Relaxed point defects in Sn2WO5 (P21/c)

Each is one defect in a periodic cell, named by the atoms that it adds and removes. Nearby atoms may have rearranged, and its site needn't be the most stable one. Unless it was free, the lattice is the bulk crystal's, which may come from another functional.

One O vacancy (O79Sn32W16, charge +2), loosely relaxed in r2SCAN+rVV10:
127
Lattice="4.3439 0 -9.6803 0 13.6506 0 11.5424 0 9.6133" pbc="T T T"
Sn 4.254 1.771 -8.845
O 6.36 10.126 -7.572
Sn 6.539 12.261 -7.497
Sn 4.666 5.865 -6.863
O 5.742 7.719 -6.77
O 4.333 2.218 -6.721
O 8.302 12.127 -6.343
W 6.044 9.245 -5.852
O 6.378 5.239 -5.671
O 4.274 9.832 -5.64
O 7.899 9.325 -5.451
Sn 8.327 1.987 -5.359
W 4.128 2.613 -4.989
O 2.354 3.067 -4.96
O 6.301 11.217 -5.045
O 9.919 10.744 -4.737
O 6.033 2.497 -4.582
W 8.168 11.391 -4.52
Sn 4.017 11.653 -4.456
O 4.41 4.368 -4.332
O 8.109 3.871 -4.105
O 5.941 8.434 -4.104
W 6.406 4.501 -3.908
Sn 10.194 4.827 -3.803
O 8.376 12.906 -3.702
O 3.942 1.356 -3.626
Sn 1.964 4.914 -3.607
O 6.656 5.981 -2.998
Sn 7.745 8.23 -2.924
O 7.791 10.468 -2.862
O 4.197 10.361 -2.742
O 12.137 10.36 -2.729
Sn 4.379 8.232 -2.626
Sn 12.307 8.217 -2.634
Sn 5.837 1.449 -2.326
O 5.931 3.597 -2.22
Sn 2.4 1.214 -1.975
Sn 10.359 1.336 -1.99
O 2.303 3.498 -2.034
O 10.278 3.605 -2.039
O 3.633 12.78 -1.942
O 11.579 12.797 -1.917
O 6.161 8.382 -1.499
O 14.097 8.387 -1.492
O 1.526 5.833 -1.317
O 9.731 6.047 -1.228
Sn 7.952 11.628 -1.062
W 3.882 11.278 -1.032
W 11.818 11.282 -1.046
O 4.207 1.643 -0.92
O 12.116 1.607 -0.787
O 2.111 10.666 -0.823
O 10.051 10.665 -0.836
O 5.735 11.192 -0.604
O 13.68 11.191 -0.6
Sn 6.1 4.856 -0.465
W 1.886 4.399 -0.367
W 9.922 4.544 -0.389
Sn 13.989 4.768 -0.378
O 8.139 3.925 -0.183
O 12.097 9.248 -0.185
O 4.148 9.258 -0.219
O 0.159 3.722 -0.071
O 3.743 4.393 0.143
O 11.775 4.391 0.147
O 7.758 9.778 0.105
O 15.71 9.793 0.093
W 6.004 9.124 0.322
W 13.954 9.131 0.313
Sn 1.878 8.842 0.368
Sn 9.84 8.829 0.377
O 2.201 2.386 0.514
O 10.138 2.491 0.566
O 5.832 3.002 0.691
O 3.753 12.048 0.738
O 11.696 12.031 0.746
O 13.789 2.898 0.807
W 4.085 2.353 0.898
Sn 7.962 2.057 1
W 11.984 2.348 1.002
O 6.229 7.622 1.159
O 14.231 7.644 1.176
O 1.765 5.304 1.393
O 9.763 5.289 1.434
O 4.367 0.864 1.788
O 12.153 0.846 1.899
Sn 5.551 12.286 1.907
Sn 13.459 12.277 1.907
O 5.617 10.053 1.977
O 13.579 10.073 1.978
O 9.955 10.131 2.109
Sn 10.128 12.272 2.189
Sn 3.633 5.409 2.451
O 3.762 3.281 2.606
Sn 11.521 5.444 2.602
O 11.694 3.309 2.688
O 8.084 3.238 2.789
Sn 8.195 5.52 2.849
O 9.389 7.694 2.921
O 11.906 12.098 3.346
O 7.523 0.784 3.602
Sn 13.681 8.877 3.75
Sn 5.778 8.884 3.767
W 9.631 9.207 3.795
O 7.865 9.835 3.997
O 9.953 5.221 4.061
O 11.497 9.303 4.221
Sn 11.77 2.05 4.438
W 7.739 2.287 4.43
O 5.977 2.936 4.653
O 9.903 11.235 4.655
O 13.52 10.708 4.941
O 9.596 2.444 4.955
W 11.751 11.361 5.157
Sn 7.666 11.672 5.219
O 7.967 4.343 5.411
O 9.515 8.462 5.581
O 11.599 3.897 5.675
W 9.795 4.49 5.849
O 11.979 12.859 6.003
O 7.585 1.553 6.261
O 9.98 5.996 6.731
Sn 11.299 8.202 6.73
O 11.4 10.418 6.817
Sn 9.332 1.385 7.435
O 9.516 3.527 7.526
Sn 11.531 11.624 8.579

One O vacancy (O79Sn32W16), loosely relaxed in r2SCAN+rVV10:
127
Lattice="4.3439 0 -9.6803 0 13.6506 0 11.5424 0 9.6133" pbc="T T T"
Sn 4.296 2.07 -8.619
O 6.352 10.132 -7.566
Sn 6.548 12.265 -7.486
O 4.46 3.24 -6.853
O 5.871 7.687 -6.753
Sn 4.565 5.443 -6.745
O 8.323 12.133 -6.331
O 3.893 0.793 -6.013
W 6.062 9.202 -5.872
O 4.288 9.8 -5.661
O 6.386 5.22 -5.605
O 7.918 9.318 -5.455
Sn 8.173 1.979 -5.197
W 4.126 2.283 -5.158
O 2.361 2.974 -4.996
O 6.319 11.242 -5.03
O 5.992 2.479 -4.77
O 9.933 10.725 -4.746
W 8.17 11.372 -4.514
Sn 4.065 11.643 -4.452
O 4.384 4.388 -4.277
O 5.947 8.433 -4.091
O 8.011 3.774 -4.009
W 6.234 4.425 -3.827
Sn 2.154 4.803 -3.831
Sn 10.102 4.755 -3.837
O 8.391 12.873 -3.671
O 4 1.605 -3.363
O 6.53 5.931 -2.942
Sn 7.727 8.163 -2.936
O 7.816 10.426 -2.862
O 12.133 10.342 -2.753
Sn 12.311 8.207 -2.653
O 4.203 10.321 -2.732
Sn 4.387 8.189 -2.635
O 5.869 3.541 -2.146
O 10.26 3.587 -2.054
Sn 10.36 1.33 -1.997
O 2.283 3.65 -2.02
O 3.719 12.767 -1.893
O 11.581 12.776 -1.939
Sn 5.483 1.436 -1.78
Sn 2.433 1.462 -1.808
O 6.171 8.343 -1.489
O 14.096 8.361 -1.517
O 9.651 6.024 -1.251
O 1.674 6.097 -1.196
W 11.822 11.268 -1.057
Sn 7.947 11.602 -1.075
W 3.894 11.242 -1.036
O 2.116 10.64 -0.852
O 10.055 10.645 -0.85
O 12.131 1.616 -0.821
O 5.75 11.138 -0.596
O 13.681 11.171 -0.639
Sn 13.984 4.836 -0.477
Sn 6.082 4.864 -0.456
W 9.884 4.527 -0.406
W 1.921 4.6 -0.363
O 8.122 3.877 -0.183
O 4.158 9.195 -0.197
O 12.094 9.236 -0.215
O 0.175 3.916 -0.126
O 3.787 4.437 0.1
O 11.734 4.407 0.116
O 7.768 9.746 0.107
O 15.708 9.765 0.068
W 6.008 9.09 0.325
W 13.948 9.116 0.299
Sn 1.887 8.827 0.386
Sn 9.835 8.817 0.362
O 2.205 2.496 0.52
O 10.146 2.469 0.538
O 5.81 2.932 0.631
O 13.771 3.006 0.75
O 11.702 12.027 0.724
O 3.761 11.947 0.759
Sn 7.967 2.018 0.992
W 12.005 2.374 0.96
W 4.03 2.466 1.018
O 14.178 7.619 1.146
O 6.236 7.596 1.178
O 9.727 5.276 1.412
O 1.799 5.296 1.467
O 4.239 0.822 1.563
O 12.255 0.869 1.84
Sn 5.548 12.253 1.897
Sn 13.484 12.301 1.884
O 5.639 10.032 1.986
O 13.584 10.054 1.955
O 9.961 10.125 2.086
Sn 10.143 12.26 2.185
Sn 11.506 5.434 2.557
Sn 3.544 5.558 2.626
O 11.691 3.299 2.651
O 3.818 3.359 2.67
O 8.036 3.232 2.773
Sn 8.166 5.481 2.853
O 9.403 7.691 2.895
O 11.925 12.103 3.326
O 7.502 0.781 3.589
Sn 13.717 8.856 3.728
Sn 5.78 8.868 3.778
W 9.644 9.197 3.78
O 9.945 5.202 4.011
O 7.877 9.824 3.984
O 11.503 9.292 4.198
Sn 11.855 2.001 4.393
W 7.713 2.282 4.431
O 9.917 11.229 4.622
O 5.944 2.901 4.69
O 9.568 2.417 4.934
O 13.531 10.696 4.913
W 11.771 11.347 5.14
Sn 7.664 11.653 5.203
O 7.968 4.338 5.376
O 11.603 3.839 5.582
O 9.519 8.438 5.559
W 9.826 4.441 5.792
O 11.996 12.839 5.994
O 7.58 1.528 6.253
O 10.056 5.949 6.676
Sn 11.305 8.158 6.713
O 11.404 10.402 6.791
Sn 9.351 1.375 7.402
O 9.527 3.512 7.487
Sn 11.552 11.607 8.557

One O vacancy (O79Sn32W16, charge +1, atomic moments summing to 0.9 μB), loosely relaxed in r2SCAN+rVV10:
127
Lattice="4.3439 0 -9.6803 0 13.6506 0 11.5424 0 9.6133" pbc="T T T"
Sn 4.301 1.824 -8.91
O 6.354 10.133 -7.567
Sn 6.538 12.27 -7.491
O 4.369 2.27 -6.81
Sn 4.669 5.834 -6.836
O 5.725 7.722 -6.766
O 8.301 12.122 -6.337
W 6.038 9.244 -5.854
O 6.374 5.25 -5.643
O 4.27 9.841 -5.641
O 7.895 9.319 -5.458
Sn 8.312 2 -5.326
W 4.177 2.578 -5.06
O 6.301 11.215 -5.037
O 2.307 3.042 -4.884
O 9.921 10.731 -4.738
O 6.093 2.459 -4.499
W 8.169 11.376 -4.514
Sn 4.015 11.661 -4.453
O 4.404 4.353 -4.321
O 8.109 3.9 -4.105
O 5.933 8.432 -4.104
W 6.381 4.483 -3.886
Sn 10.194 4.83 -3.814
Sn 2.042 4.851 -3.743
O 8.384 12.885 -3.688
O 3.99 1.369 -3.588
O 6.615 5.972 -2.969
Sn 7.727 8.193 -2.926
O 7.793 10.449 -2.863
O 4.192 10.363 -2.742
O 12.137 10.354 -2.734
Sn 4.372 8.23 -2.621
Sn 12.312 8.214 -2.64
Sn 5.84 1.436 -2.325
O 5.928 3.592 -2.187
Sn 2.418 1.291 -2.066
Sn 10.35 1.355 -1.983
O 2.304 3.58 -2.028
O 10.269 3.608 -2.048
O 3.615 12.782 -1.937
O 11.586 12.79 -1.927
O 6.158 8.384 -1.496
O 14.094 8.377 -1.491
O 1.59 5.959 -1.216
O 9.714 6.047 -1.227
Sn 7.947 11.629 -1.075
W 3.873 11.284 -1.035
W 11.819 11.28 -1.049
O 4.178 1.663 -0.91
O 12.122 1.614 -0.809
O 2.105 10.662 -0.825
O 10.051 10.667 -0.84
O 5.729 11.198 -0.612
O 13.68 11.185 -0.609
W 1.901 4.472 -0.372
W 9.914 4.541 -0.391
Sn 6.084 4.839 -0.444
Sn 13.989 4.793 -0.404
O 8.139 3.911 -0.178
O 12.094 9.244 -0.188
O 4.145 9.256 -0.215
O 0.162 3.799 -0.102
O 11.768 4.397 0.13
O 7.755 9.786 0.104
O 15.707 9.791 0.09
O 3.755 4.403 0.163
W 6 9.134 0.323
W 13.952 9.132 0.315
Sn 1.878 8.842 0.376
Sn 9.832 8.836 0.375
O 2.18 2.417 0.539
O 10.151 2.488 0.556
O 5.823 2.981 0.709
O 3.746 12.04 0.741
O 11.699 12.03 0.742
O 13.793 2.93 0.768
W 4.058 2.348 0.898
Sn 7.949 2.049 0.999
W 12.003 2.357 0.984
O 6.228 7.637 1.167
O 14.228 7.646 1.18
O 1.776 5.292 1.442
O 9.763 5.284 1.43
O 4.323 0.85 1.783
O 12.203 0.845 1.862
Sn 5.536 12.31 1.906
Sn 13.458 12.297 1.909
O 5.618 10.068 1.975
O 13.576 10.076 1.974
O 9.951 10.138 2.105
Sn 10.132 12.277 2.191
Sn 3.63 5.387 2.496
O 3.755 3.269 2.63
Sn 11.525 5.434 2.592
O 11.715 3.302 2.672
O 8.083 3.244 2.781
Sn 8.192 5.498 2.849
O 9.404 7.698 2.911
O 11.907 12.103 3.345
O 7.515 0.796 3.597
Sn 13.684 8.881 3.746
Sn 5.776 8.881 3.753
W 9.637 9.206 3.792
O 9.959 5.218 4.042
O 7.867 9.826 3.996
O 11.502 9.308 4.209
Sn 11.865 2.035 4.431
W 7.739 2.299 4.431
O 5.978 2.962 4.651
O 9.903 11.237 4.651
O 13.521 10.71 4.94
O 9.578 2.445 4.967
W 11.752 11.359 5.16
Sn 7.663 11.664 5.215
O 7.974 4.364 5.388
O 11.59 3.875 5.647
O 9.522 8.457 5.576
W 9.813 4.481 5.832
O 11.986 12.856 6.005
O 7.561 1.556 6.255
O 10.023 5.991 6.711
Sn 11.302 8.173 6.739
O 11.396 10.417 6.812
Sn 9.329 1.393 7.402
O 9.507 3.537 7.515
Sn 11.533 11.625 8.573

One O vacancy (O79Sn32W16, charge +2), loosely relaxed in HSE06:
127
Lattice="4.3439 0 -9.6803 0 13.6506 0 11.5424 0 9.6133" pbc="T T T"
Sn 4.259 1.788 -8.833
O 6.34 10.118 -7.556
Sn 6.536 12.248 -7.499
Sn 4.675 5.877 -6.86
O 4.314 2.213 -6.701
O 5.735 7.72 -6.743
O 8.289 12.126 -6.346
W 6.039 9.255 -5.84
O 6.38 5.229 -5.672
O 4.28 9.837 -5.631
O 7.887 9.33 -5.455
Sn 8.34 1.987 -5.367
W 4.126 2.608 -4.97
O 6.302 11.212 -5.043
O 2.364 3.075 -4.931
O 9.907 10.754 -4.757
O 6.033 2.5 -4.591
W 8.163 11.389 -4.528
Sn 4.016 11.645 -4.444
O 4.423 4.361 -4.334
O 8.115 3.873 -4.116
O 5.938 8.452 -4.101
W 6.417 4.492 -3.921
Sn 10.21 4.817 -3.8
O 8.355 12.898 -3.717
O 3.957 1.351 -3.621
Sn 1.958 4.896 -3.603
O 6.651 5.969 -3.016
Sn 7.734 8.232 -2.926
O 7.801 10.468 -2.877
O 4.177 10.361 -2.728
O 12.118 10.354 -2.714
Sn 4.376 8.238 -2.627
Sn 12.312 8.22 -2.637
Sn 5.841 1.455 -2.319
O 5.953 3.596 -2.236
Sn 2.414 1.23 -1.961
Sn 10.368 1.356 -1.993
O 2.268 3.508 -2.009
O 10.267 3.617 -2.027
O 3.641 12.775 -1.908
O 11.594 12.784 -1.893
O 6.154 8.383 -1.506
O 14.091 8.387 -1.496
O 1.542 5.851 -1.274
O 9.751 6.055 -1.208
Sn 7.941 11.612 -1.073
W 3.879 11.27 -1.024
W 11.817 11.272 -1.039
O 4.214 1.663 -0.926
O 12.113 1.629 -0.8
O 2.115 10.666 -0.814
O 10.057 10.668 -0.822
O 5.726 11.179 -0.607
O 13.674 11.174 -0.604
Sn 6.106 4.85 -0.48
W 9.928 4.553 -0.383
Sn 13.992 4.757 -0.387
W 1.888 4.412 -0.348
O 8.152 3.948 -0.167
O 12.098 9.244 -0.184
O 4.15 9.254 -0.217
O 0.171 3.739 -0.033
O 3.74 4.39 0.147
O 11.774 4.391 0.141
O 7.746 9.765 0.087
O 15.698 9.78 0.074
W 5.999 9.119 0.313
W 13.947 9.127 0.305
Sn 9.837 8.84 0.387
Sn 1.878 8.854 0.37
O 2.218 2.395 0.515
O 10.142 2.506 0.558
O 5.833 3.003 0.674
O 3.75 12.019 0.747
O 13.783 2.886 0.788
O 11.701 12.006 0.752
W 4.092 2.362 0.892
Sn 7.974 2.072 1.002
W 11.983 2.356 0.989
O 6.212 7.622 1.139
O 14.201 7.643 1.156
O 1.776 5.318 1.407
O 9.775 5.295 1.436
O 4.359 0.872 1.765
O 12.135 0.857 1.868
Sn 5.536 12.273 1.907
Sn 13.452 12.26 1.904
O 5.63 10.046 1.963
O 13.589 10.066 1.966
O 9.935 10.136 2.125
Sn 10.132 12.269 2.18
Sn 3.634 5.392 2.452
O 3.792 3.276 2.598
Sn 11.525 5.441 2.603
O 11.709 3.311 2.666
O 8.077 3.227 2.801
Sn 8.207 5.503 2.847
O 9.401 7.705 2.948
O 11.899 12.102 3.34
O 7.537 0.78 3.618
Sn 13.665 8.892 3.746
Sn 5.77 8.893 3.758
W 9.629 9.217 3.804
O 7.869 9.83 4.013
O 9.953 5.195 4.051
O 11.491 9.321 4.221
Sn 11.767 2.058 4.42
W 7.745 2.279 4.435
O 5.989 2.918 4.666
O 9.905 11.24 4.657
O 13.509 10.729 4.919
O 9.596 2.439 4.95
W 11.746 11.371 5.148
Sn 7.665 11.66 5.23
O 7.972 4.326 5.41
O 9.519 8.483 5.588
O 11.595 3.903 5.654
W 9.797 4.478 5.839
O 11.962 12.865 5.983
O 7.595 1.548 6.262
O 9.97 5.979 6.704
Sn 11.292 8.22 6.731
O 11.413 10.43 6.804
Sn 9.332 1.384 7.438
O 9.539 3.519 7.508
Sn 11.52 11.615 8.576

One O vacancy (O79Sn32W16, charge +1, atomic moments summing to 0.9 μB), relaxed in HSE06:
127
Lattice="4.3439 0 -9.6803 0 13.6506 0 11.5424 0 9.6133" pbc="T T T"
Sn 4.318 1.834 -8.903
O 6.332 10.124 -7.55
Sn 6.535 12.257 -7.491
O 4.352 2.276 -6.795
Sn 4.685 5.842 -6.837
O 5.72 7.723 -6.736
O 8.287 12.121 -6.339
W 6.031 9.254 -5.839
O 6.379 5.232 -5.65
O 4.274 9.844 -5.63
O 7.881 9.323 -5.46
Sn 8.32 2.006 -5.333
W 4.18 2.571 -5.043
O 6.3 11.213 -5.032
O 2.309 3.028 -4.859
O 9.906 10.741 -4.758
O 6.099 2.463 -4.508
W 8.162 11.375 -4.521
Sn 4.013 11.65 -4.44
O 4.421 4.339 -4.335
O 8.117 3.907 -4.111
O 5.928 8.452 -4.098
W 6.394 4.474 -3.896
Sn 2.044 4.835 -3.75
Sn 10.208 4.824 -3.81
O 8.361 12.88 -3.705
O 3.998 1.368 -3.57
O 6.6 5.964 -2.99
Sn 7.715 8.197 -2.925
O 7.803 10.449 -2.876
O 12.117 10.347 -2.719
O 4.171 10.362 -2.728
Sn 4.366 8.235 -2.621
Sn 12.315 8.215 -2.643
Sn 5.84 1.442 -2.337
O 5.947 3.595 -2.202
Sn 2.43 1.306 -2.06
Sn 10.358 1.373 -1.984
O 2.285 3.598 -2.011
O 10.26 3.619 -2.036
O 3.617 12.772 -1.905
O 11.6 12.777 -1.901
O 6.148 8.384 -1.501
O 14.088 8.375 -1.496
O 1.617 5.979 -1.18
O 9.728 6.051 -1.207
Sn 7.933 11.618 -1.084
W 3.868 11.274 -1.026
W 11.817 11.27 -1.041
O 4.182 1.683 -0.916
O 12.119 1.636 -0.818
O 2.107 10.658 -0.816
O 10.056 10.67 -0.826
O 5.718 11.184 -0.613
O 13.674 11.168 -0.612
Sn 6.088 4.833 -0.454
W 1.909 4.486 -0.361
W 9.92 4.547 -0.384
Sn 13.995 4.779 -0.411
O 8.151 3.929 -0.163
O 12.095 9.24 -0.188
O 4.146 9.251 -0.213
O 0.179 3.813 -0.078
O 11.766 4.399 0.128
O 7.742 9.773 0.086
O 15.695 9.775 0.07
O 3.756 4.404 0.162
W 5.994 9.13 0.315
W 13.944 9.127 0.305
Sn 1.876 8.85 0.379
Sn 9.83 8.847 0.386
O 2.195 2.435 0.543
O 10.158 2.503 0.551
O 5.823 2.984 0.699
O 11.703 12.007 0.748
O 13.791 2.92 0.755
O 3.74 12.01 0.752
W 4.065 2.355 0.889
Sn 7.961 2.064 1.002
W 12.005 2.366 0.973
O 6.21 7.637 1.148
O 14.197 7.644 1.158
O 9.771 5.289 1.433
O 1.794 5.307 1.45
O 4.308 0.855 1.756
O 12.193 0.858 1.838
Sn 5.522 12.298 1.907
Sn 13.449 12.279 1.905
O 5.629 10.059 1.963
O 13.587 10.067 1.962
O 9.931 10.145 2.121
Sn 10.135 12.278 2.183
Sn 3.639 5.37 2.496
O 3.783 3.265 2.617
Sn 11.526 5.431 2.593
O 11.736 3.307 2.653
O 8.073 3.235 2.792
Sn 8.201 5.48 2.85
O 9.416 7.712 2.937
O 11.9 12.107 3.34
O 7.529 0.795 3.614
Sn 5.767 8.89 3.748
Sn 13.667 8.892 3.743
W 9.633 9.217 3.801
O 9.958 5.193 4.033
O 7.87 9.824 4.011
O 11.494 9.324 4.211
Sn 11.879 2.044 4.417
W 7.744 2.294 4.438
O 5.991 2.951 4.666
O 9.903 11.242 4.652
O 13.51 10.73 4.919
O 9.573 2.441 4.965
W 11.745 11.367 5.151
Sn 7.66 11.654 5.226
O 7.98 4.348 5.39
O 11.589 3.879 5.63
O 9.523 8.479 5.583
W 9.816 4.467 5.822
O 11.966 12.86 5.985
O 7.567 1.552 6.258
O 10.013 5.975 6.684
Sn 11.293 8.186 6.736
O 11.409 10.426 6.799
Sn 9.327 1.394 7.404
O 9.529 3.529 7.499
Sn 11.522 11.614 8.57

One O vacancy (O79Sn32W16), loosely relaxed in HSE06:
127
Lattice="4.3439 0 -9.6803 0 13.6506 0 11.5424 0 9.6133" pbc="T T T"
Sn 4.301 1.711 -9.027
O 6.012 5.102 -8.099
O 6.338 10.2 -7.571
Sn 6.556 12.313 -7.497
O 4.213 1.746 -6.869
O 5.958 7.747 -6.796
Sn 4.454 5.208 -6.57
O 8.315 12.139 -6.351
W 6.087 9.227 -5.897
O 4.302 9.795 -5.672
O 6.313 5.287 -5.5
O 7.926 9.368 -5.47
Sn 8.233 2.066 -5.253
W 4.175 2.573 -5.285
O 2.409 3.11 -5.075
O 6.322 11.272 -5.028
O 6.007 2.602 -4.852
O 9.932 10.769 -4.77
W 8.17 11.4 -4.534
Sn 4.066 11.624 -4.501
O 5.962 8.468 -4.113
O 8.041 3.894 -4.012
O 4.4 4.364 -4.01
Sn 10.152 4.804 -3.793
W 6.292 4.501 -3.747
Sn 2.182 4.846 -3.687
O 8.385 12.893 -3.699
O 4.022 1.675 -3.451
O 6.528 5.987 -2.851
Sn 7.719 8.227 -2.928
O 7.83 10.464 -2.882
O 12.125 10.349 -2.757
Sn 12.309 8.219 -2.682
Sn 4.395 8.26 -2.679
O 4.191 10.389 -2.748
Sn 5.709 1.391 -2.222
Sn 2.454 1.398 -2.062
O 6.048 3.5 -2.103
Sn 10.347 1.359 -1.983
O 2.231 3.609 -1.955
O 10.25 3.601 -2.024
O 3.71 12.819 -1.944
O 11.587 12.775 -1.941
O 6.147 8.436 -1.515
O 14.082 8.375 -1.54
O 9.73 6.029 -1.205
W 3.89 11.318 -1.054
W 11.816 11.271 -1.074
Sn 7.947 11.637 -1.098
O 1.609 6 -1.041
O 10.057 10.666 -0.861
O 12.123 1.609 -0.823
O 4.159 1.666 -0.793
O 2.125 10.721 -0.85
O 13.67 11.176 -0.651
O 5.74 11.214 -0.628
W 9.915 4.532 -0.368
Sn 14.018 4.748 -0.41
Sn 6.058 4.799 -0.365
W 1.871 4.484 -0.262
O 4.154 9.307 -0.211
O 12.09 9.252 -0.23
O 0.14 3.756 -0.078
O 8.147 3.936 -0.112
O 15.697 9.761 0.026
O 11.762 4.372 0.136
O 7.752 9.793 0.077
O 3.719 4.387 0.194
W 13.938 9.128 0.264
W 5.993 9.163 0.306
Sn 9.821 8.848 0.353
Sn 1.9 8.883 0.386
O 10.147 2.479 0.529
O 2.162 2.404 0.631
O 11.701 12.012 0.712
O 3.76 12.068 0.724
O 13.781 2.885 0.763
O 5.802 2.979 0.796
Sn 7.936 2.066 1.029
W 11.996 2.344 0.961
W 4.024 2.387 1.012
O 14.127 7.643 1.118
O 6.192 7.664 1.133
O 9.789 5.291 1.442
O 12.158 0.843 1.844
O 4.271 0.887 1.882
O 13.611 10.075 1.921
Sn 5.532 12.339 1.893
Sn 13.465 12.279 1.859
O 5.651 10.1 1.956
O 9.948 10.138 2.085
Sn 10.149 12.266 2.173
O 11.701 3.291 2.642
Sn 11.553 5.42 2.595
Sn 3.445 5.476 2.639
O 3.758 3.33 2.692
O 8.088 3.247 2.803
Sn 8.221 5.496 2.863
O 9.418 7.713 2.899
O 11.927 12.083 3.303
O 7.499 0.821 3.606
Sn 5.775 8.917 3.737
Sn 13.737 8.854 3.682
W 9.653 9.215 3.774
O 9.977 5.2 4.038
O 7.891 9.839 3.986
O 11.502 9.301 4.185
Sn 11.843 2.061 4.399
W 7.727 2.311 4.446
O 9.933 11.232 4.61
O 5.982 2.971 4.678
O 13.533 10.696 4.881
O 9.587 2.417 4.953
W 11.782 11.338 5.116
Sn 7.672 11.658 5.194
O 8.005 4.339 5.397
O 9.524 8.455 5.549
O 11.622 3.865 5.603
W 9.849 4.447 5.821
O 12 12.831 5.951
O 7.565 1.558 6.255
O 10.047 5.946 6.697
Sn 11.296 8.168 6.706
O 11.421 10.405 6.765
Sn 9.331 1.364 7.385
O 9.555 3.493 7.49
Sn 11.534 11.608 8.528
